Relaxed structures: Fd-3m MgAl2O4(110) on Fm-3m BaO(100)

2 cells of MgAl2O4(110) on 6 of BaO(100), with [001] along [011]; the film is strained by +2.6% and −3.2% in the plane and +1.0% along its normal. The learned potential PET-MAD placed the film on the substrate, for up to three pairs of terminations. DFT then relaxed up to 6 Å on each side of the interface, with the rest of the substrate held and the rest of the film rigid, and the same atoms of each slab alone.

The interface (56 Al, 42 Ba, 28 Mg and 154 O atoms), relaxed in r2SCAN+rVV10:
280
Lattice="7.8013 0 0 0 11.702 0 0 0 53.76" pbc="T T F"
Ba -0.001 3.9 7.379
Ba 3.9 3.9 7.379
Ba -0.001 7.8 7.379
Ba 3.9 7.8 7.379
Ba -0.001 11.701 7.379
Ba 3.9 11.701 7.379
O 1.946 1.942 7.517
O 5.846 1.942 7.517
O 1.946 5.843 7.517
O 5.846 5.843 7.517
O 1.946 9.743 7.517
O 5.846 9.743 7.517
O 3.893 0.004 10.05
O 7.794 0.004 10.05
Ba 1.953 1.954 10.109
Ba 5.854 1.954 10.109
O 3.893 3.905 10.05
O 7.794 3.905 10.05
Ba 1.953 5.855 10.109
Ba 5.854 5.855 10.109
O 3.893 7.806 10.05
O 7.794 7.806 10.05
Ba 1.953 9.755 10.109
Ba 5.854 9.755 10.109
Ba 0 0 12.889
Ba 3.901 0 12.889
O 1.95 1.95 12.889
O 5.851 1.95 12.889
Ba 0 3.901 12.889
Ba 3.901 3.901 12.889
O 1.95 5.851 12.889
O 5.851 5.851 12.889
Ba 0 7.801 12.889
Ba 3.901 7.801 12.889
O 1.95 9.752 12.889
O 5.851 9.752 12.889
O 0 0 15.647
O 3.901 0 15.647
Ba 1.95 1.95 15.647
Ba 5.851 1.95 15.647
O 0 3.901 15.647
O 3.901 3.901 15.647
Ba 1.95 5.851 15.647
Ba 5.851 5.851 15.647
O 0 7.801 15.647
O 3.901 7.801 15.647
Ba 1.95 9.752 15.647
Ba 5.851 9.752 15.647
Ba 0 0 18.405
Ba 3.901 0 18.405
O 1.95 1.95 18.405
O 5.851 1.95 18.405
Ba 0 3.901 18.405
Ba 3.901 3.901 18.405
O 1.95 5.851 18.405
O 5.851 5.851 18.405
Ba 0 7.801 18.405
Ba 3.901 7.801 18.405
O 1.95 9.752 18.405
O 5.851 9.752 18.405
Ba 5.857 1.918 21.124
Ba 5.851 5.854 21.097
Ba 5.857 9.788 21.125
O 3.801 0.003 21.248
O 0.016 3.889 21.166
O 3.899 3.868 21.238
Ba 1.954 5.854 21.209
O 0.016 7.82 21.168
O 3.899 7.841 21.238
O 0.115 0.003 21.319
Ba 1.949 1.951 21.256
Ba 1.949 9.756 21.257
O 5.958 1.884 23.596
O 5.959 9.83 23.596
O 5.788 5.857 23.669
O 2.019 5.858 23.794
Ba 4.011 3.938 23.912
Ba 7.673 3.949 23.902
Ba 4.011 7.773 23.913
Ba 7.675 7.762 23.904
Ba 4.121 0.005 24.091
Ba 7.681 0.004 24.064
O 1.864 2.139 24.285
O 1.865 9.58 24.284
O 3.808 1.938 26.09
Al 2.074 2.436 26.053
Al 2.075 9.286 26.052
O 3.809 9.781 26.087
O 0.19 2.783 26.314
O 0.19 8.942 26.313
O 2.124 4.023 27.243
O 2.124 7.701 27.243
Mg 3.301 0.013 27.318
Mg 5.036 2.824 27.323
Mg 5.037 8.901 27.322
Al 0.139 4.177 27.515
O 6.176 4.489 27.496
O 6.176 7.236 27.496
Al 0.138 7.549 27.516
O 6.147 1.335 27.649
O 1.865 1.423 27.586
O 1.866 10.303 27.583
O 6.147 10.391 27.648
Mg 2.588 5.862 27.69
Al 0.061 1.559 27.755
Al 0.061 10.167 27.753
O 0.51 5.863 28.287
Al 5.862 5.862 28.661
O 0.067 0.011 28.798
Al 5.981 0.012 28.879
Al 2.194 2.868 28.893
O 0.329 2.994 28.882
O 0.329 8.732 28.881
Al 2.195 8.858 28.892
O 4.025 2.922 29.044
O 4.059 5.863 28.977
O 4.025 8.804 29.044
O 4.123 0.012 29.074
Mg 1.218 0.012 30.34
Al 4.093 1.464 30.332
O 2.219 4.241 30.28
Al 4.085 4.396 30.305
O 5.957 4.628 30.265
Mg 1.115 5.863 30.277
O 5.957 7.098 30.265
Al 4.085 7.33 30.304
O 2.219 7.486 30.281
Al 4.093 10.262 30.332
O 5.943 1.289 30.376
O 2.223 1.666 30.352
Mg 6.909 2.948 30.376
Mg 6.91 8.778 30.376
O 2.223 10.06 30.352
O 5.943 10.437 30.375
O 4.151 0.012 31.582
O 4.012 2.938 31.582
O 4.151 5.863 31.582
O 4.012 8.789 31.582
Al 6.032 0.012 31.758
Al 2.132 2.937 31.757
Al 6.032 5.863 31.758
Al 2.132 8.788 31.757
O 0.112 0.012 31.932
O 0.251 2.937 31.931
O 0.112 5.863 31.932
O 0.251 8.788 31.931
Mg 3.088 0.013 33.197
O 6.108 1.289 33.196
Al 0.181 1.474 33.196
O 2.055 1.661 33.196
Mg 5.076 2.936 33.196
O 2.057 4.216 33.196
Al 0.18 4.4 33.196
O 6.106 4.584 33.196
Mg 3.088 5.864 33.197
O 6.108 7.14 33.196
Al 0.181 7.325 33.196
O 2.055 7.512 33.196
Mg 5.076 8.787 33.196
O 2.057 10.067 33.196
Al 0.18 10.251 33.196
O 6.106 10.435 33.196
O 0.112 0.013 34.461
O 0.25 2.937 34.461
O 0.112 5.864 34.461
O 0.25 8.788 34.461
Al 6.032 0.012 34.636
Al 2.131 2.937 34.636
Al 6.032 5.863 34.636
Al 2.131 8.788 34.636
O 4.151 0.011 34.81
O 4.013 2.938 34.81
O 4.151 5.862 34.81
O 4.013 8.789 34.81
Mg 1.175 0.01 36.075
O 5.958 1.291 36.075
Al 4.081 1.474 36.075
O 2.205 1.658 36.074
Mg 6.988 2.939 36.075
O 2.208 4.214 36.075
Al 4.082 4.4 36.075
O 5.956 4.587 36.075
Mg 1.175 5.861 36.075
O 5.958 7.142 36.075
Al 4.081 7.325 36.075
O 2.205 7.509 36.074
Mg 6.988 8.79 36.075
O 2.208 10.065 36.075
Al 4.082 10.251 36.075
O 5.956 10.438 36.075
O 4.151 0.012 37.339
O 4.012 2.938 37.339
O 4.151 5.863 37.339
O 4.012 8.789 37.339
Al 6.032 0.012 37.515
Al 2.132 2.937 37.514
Al 6.032 5.863 37.515
Al 2.132 8.788 37.514
O 0.112 0.012 37.689
O 0.251 2.937 37.689
O 0.112 5.863 37.689
O 0.251 8.788 37.689
Mg 3.088 0.013 38.954
O 6.108 1.289 38.953
Al 0.181 1.474 38.953
O 2.055 1.661 38.954
Mg 5.076 2.936 38.954
O 2.057 4.216 38.953
Al 0.18 4.4 38.954
O 6.106 4.584 38.953
Mg 3.088 5.864 38.954
O 6.108 7.14 38.953
Al 0.181 7.325 38.953
O 2.055 7.512 38.954
Mg 5.076 8.787 38.954
O 2.057 10.067 38.953
Al 0.18 10.251 38.954
O 6.106 10.435 38.953
O 0.112 0.013 40.218
O 0.25 2.937 40.218
O 0.112 5.864 40.218
O 0.25 8.788 40.218
Al 6.032 0.012 40.393
Al 2.131 2.937 40.394
Al 6.032 5.863 40.393
Al 2.131 8.788 40.394
O 4.151 0.011 40.568
O 4.013 2.938 40.568
O 4.151 5.862 40.568
O 4.013 8.789 40.568
O 5.955 1.272 41.822
Al 4.1 1.471 41.836
O 2.211 1.645 41.805
Mg 6.903 2.938 41.777
O 2.21 4.23 41.802
Al 4.101 4.403 41.836
O 5.956 4.605 41.822
O 5.955 7.123 41.822
Al 4.1 7.322 41.836
O 2.211 7.496 41.805
Mg 6.903 8.789 41.777
O 2.21 10.081 41.802
Al 4.101 10.254 41.836
O 5.956 10.456 41.822
Mg 1.14 0.011 41.862
Mg 1.14 5.862 41.862
O 4.128 0.012 43.103
O 3.994 2.938 43.131
O 4.128 5.863 43.103
O 3.994 8.789 43.131
Al 2.155 2.938 43.154
Al 2.155 8.789 43.154
O 0.295 2.935 43.292
O 0.295 8.786 43.292
Al 5.981 0.015 43.385
Al 5.981 5.866 43.385
O 0.119 0.016 43.569
O 0.119 5.867 43.569
Al 0.057 4.266 44.546
Al 0.057 10.117 44.546
O 6.109 1.381 44.619
Al 0.058 1.612 44.553
O 1.963 4.302 44.637
O 6.111 4.498 44.613
O 6.109 7.232 44.619
Al 0.058 7.463 44.553
O 1.963 10.153 44.637
O 6.111 10.349 44.613
Mg 3.102 0.006 44.694
O 1.972 1.572 44.656
Mg 3.102 5.857 44.694
O 1.972 7.423 44.656
Mg 5.012 2.942 44.98
Mg 5.012 8.793 44.98
O 0.296 2.942 45.889
Al 2.1 2.946 45.852
O 0.296 8.793 45.889
Al 2.1 8.796 45.852
O 3.685 2.977 46.39
O 3.685 8.828 46.39

The strained slab of Fd-3m MgAl2O4(110) alone (56 Al, 28 Mg and 112 O atoms), relaxed in r2SCAN+rVV10:
196
Lattice="7.8013 0 0 0 11.702 0 0 0 34.56" pbc="T T F"
O 3.682 2.961 6.959
O 3.682 8.805 6.959
O 0.301 2.942 7.457
Al 2.1 2.944 7.497
O 0.3 8.791 7.457
Al 2.099 8.792 7.497
Mg 5.017 2.942 8.354
Mg 5.017 8.792 8.354
Mg 3.102 0.01 8.656
O 6.111 1.383 8.736
O 1.977 1.58 8.706
O 1.973 4.298 8.716
O 6.111 4.497 8.739
Mg 3.104 5.861 8.654
O 6.111 7.234 8.737
O 1.976 7.43 8.707
O 1.973 10.148 8.714
O 6.111 10.348 8.738
Al 0.056 1.616 8.795
Al 0.055 4.262 8.799
Al 0.056 7.467 8.796
Al 0.055 10.113 8.798
O 0.126 0.015 9.778
O 0.126 5.866 9.779
Al 5.984 0.015 9.964
Al 5.984 5.866 9.965
O 0.293 2.937 10.057
O 0.293 8.788 10.057
O 4.129 0.013 10.246
Al 2.156 2.939 10.191
O 3.998 2.939 10.22
O 4.129 5.864 10.246
Al 2.156 8.79 10.191
O 3.998 8.79 10.22
Mg 1.143 0.013 11.49
O 5.96 1.27 11.527
Al 4.104 1.474 11.516
O 2.214 1.646 11.546
O 2.214 4.23 11.547
Al 4.104 4.403 11.517
O 5.961 4.607 11.527
Mg 1.144 5.864 11.491
O 5.96 7.122 11.527
Al 4.104 7.325 11.516
O 2.214 7.498 11.546
O 2.214 10.081 11.547
Al 4.104 10.254 11.517
O 5.961 10.458 11.527
Mg 6.908 2.939 11.578
Mg 6.907 8.79 11.578
O 4.156 0.013 12.787
O 4.017 2.939 12.787
O 4.156 5.864 12.787
O 4.017 8.79 12.787
Al 6.037 0.013 12.963
Al 2.137 2.938 12.962
Al 6.037 5.864 12.963
Al 2.137 8.789 12.962
O 0.117 0.013 13.137
O 0.256 2.938 13.137
O 0.117 5.864 13.137
O 0.256 8.789 13.137
Mg 3.093 0.014 14.402
O 6.113 1.29 14.401
Al 0.186 1.475 14.401
O 2.061 1.662 14.401
Mg 5.081 2.937 14.401
O 2.062 4.217 14.401
Al 0.185 4.401 14.401
O 6.111 4.584 14.401
Mg 3.093 5.865 14.402
O 6.113 7.141 14.401
Al 0.186 7.326 14.401
O 2.061 7.513 14.401
Mg 5.081 8.788 14.401
O 2.062 10.068 14.401
Al 0.185 10.252 14.401
O 6.111 10.435 14.401
O 0.117 0.014 15.666
O 0.255 2.938 15.666
O 0.117 5.865 15.666
O 0.255 8.789 15.666
Al 6.037 0.013 15.841
Al 2.136 2.938 15.842
Al 6.037 5.864 15.841
Al 2.136 8.789 15.842
O 4.156 0.012 16.015
O 4.018 2.939 16.016
O 4.156 5.863 16.015
O 4.018 8.79 16.016
Mg 1.18 0.011 17.28
O 5.963 1.292 17.28
Al 4.086 1.475 17.28
O 2.21 1.659 17.28
Mg 6.993 2.94 17.281
O 2.213 4.215 17.28
Al 4.087 4.401 17.28
O 5.961 4.587 17.28
Mg 1.18 5.862 17.28
O 5.963 7.143 17.28
Al 4.086 7.326 17.28
O 2.21 7.51 17.28
Mg 6.993 8.791 17.281
O 2.213 10.066 17.28
Al 4.087 10.252 17.28
O 5.961 10.438 17.28
O 4.156 0.013 18.545
O 4.017 2.939 18.545
O 4.156 5.864 18.545
O 4.017 8.79 18.545
Al 6.037 0.013 18.72
Al 2.137 2.938 18.72
Al 6.037 5.864 18.72
Al 2.137 8.789 18.72
O 0.117 0.013 18.894
O 0.256 2.938 18.894
O 0.117 5.864 18.894
O 0.256 8.789 18.894
Mg 3.093 0.014 20.16
O 6.113 1.29 20.159
Al 0.186 1.475 20.159
O 2.061 1.662 20.159
Mg 5.081 2.937 20.159
O 2.062 4.217 20.159
Al 0.185 4.401 20.159
O 6.111 4.584 20.158
Mg 3.093 5.865 20.16
O 6.113 7.141 20.159
Al 0.186 7.326 20.159
O 2.061 7.513 20.159
Mg 5.081 8.788 20.159
O 2.062 10.068 20.159
Al 0.185 10.252 20.159
O 6.111 10.435 20.158
O 0.117 0.014 21.423
O 0.255 2.938 21.423
O 0.117 5.865 21.423
O 0.255 8.789 21.423
Al 6.037 0.013 21.598
Al 2.136 2.938 21.599
Al 6.037 5.864 21.598
Al 2.136 8.789 21.599
O 4.156 0.012 21.773
O 4.018 2.939 21.773
O 4.156 5.863 21.773
O 4.018 8.79 21.773
O 5.96 1.273 23.027
Al 4.105 1.472 23.041
O 2.216 1.645 23.01
Mg 6.908 2.939 22.982
O 2.215 4.231 23.007
Al 4.106 4.404 23.041
O 5.961 4.606 23.027
O 5.96 7.124 23.027
Al 4.105 7.323 23.041
O 2.216 7.497 23.01
Mg 6.908 8.79 22.982
O 2.215 10.082 23.007
Al 4.106 10.255 23.041
O 5.961 10.457 23.027
Mg 1.145 0.012 23.067
Mg 1.145 5.863 23.067
O 4.133 0.013 24.308
O 3.999 2.939 24.336
O 4.133 5.864 24.308
O 3.999 8.79 24.336
Al 2.16 2.939 24.359
Al 2.16 8.79 24.359
O 0.3 2.936 24.497
O 0.3 8.787 24.497
Al 5.986 0.016 24.59
Al 5.986 5.867 24.59
O 0.124 0.017 24.774
O 0.124 5.868 24.774
O 6.114 1.381 25.824
Al 0.063 1.613 25.758
Al 0.062 4.266 25.751
O 1.968 4.303 25.842
O 6.115 4.499 25.818
O 6.114 7.232 25.824
Al 0.063 7.464 25.758
Al 0.062 10.117 25.751
O 1.968 10.154 25.842
O 6.115 10.35 25.818
Mg 3.107 0.007 25.9
O 1.978 1.572 25.862
Mg 3.107 5.858 25.9
O 1.978 7.423 25.862
Mg 5.017 2.943 26.186
Mg 5.017 8.794 26.186
O 0.301 2.942 27.094
Al 2.105 2.946 27.057
O 0.301 8.793 27.094
Al 2.105 8.797 27.057
O 3.69 2.978 27.595
O 3.69 8.829 27.595
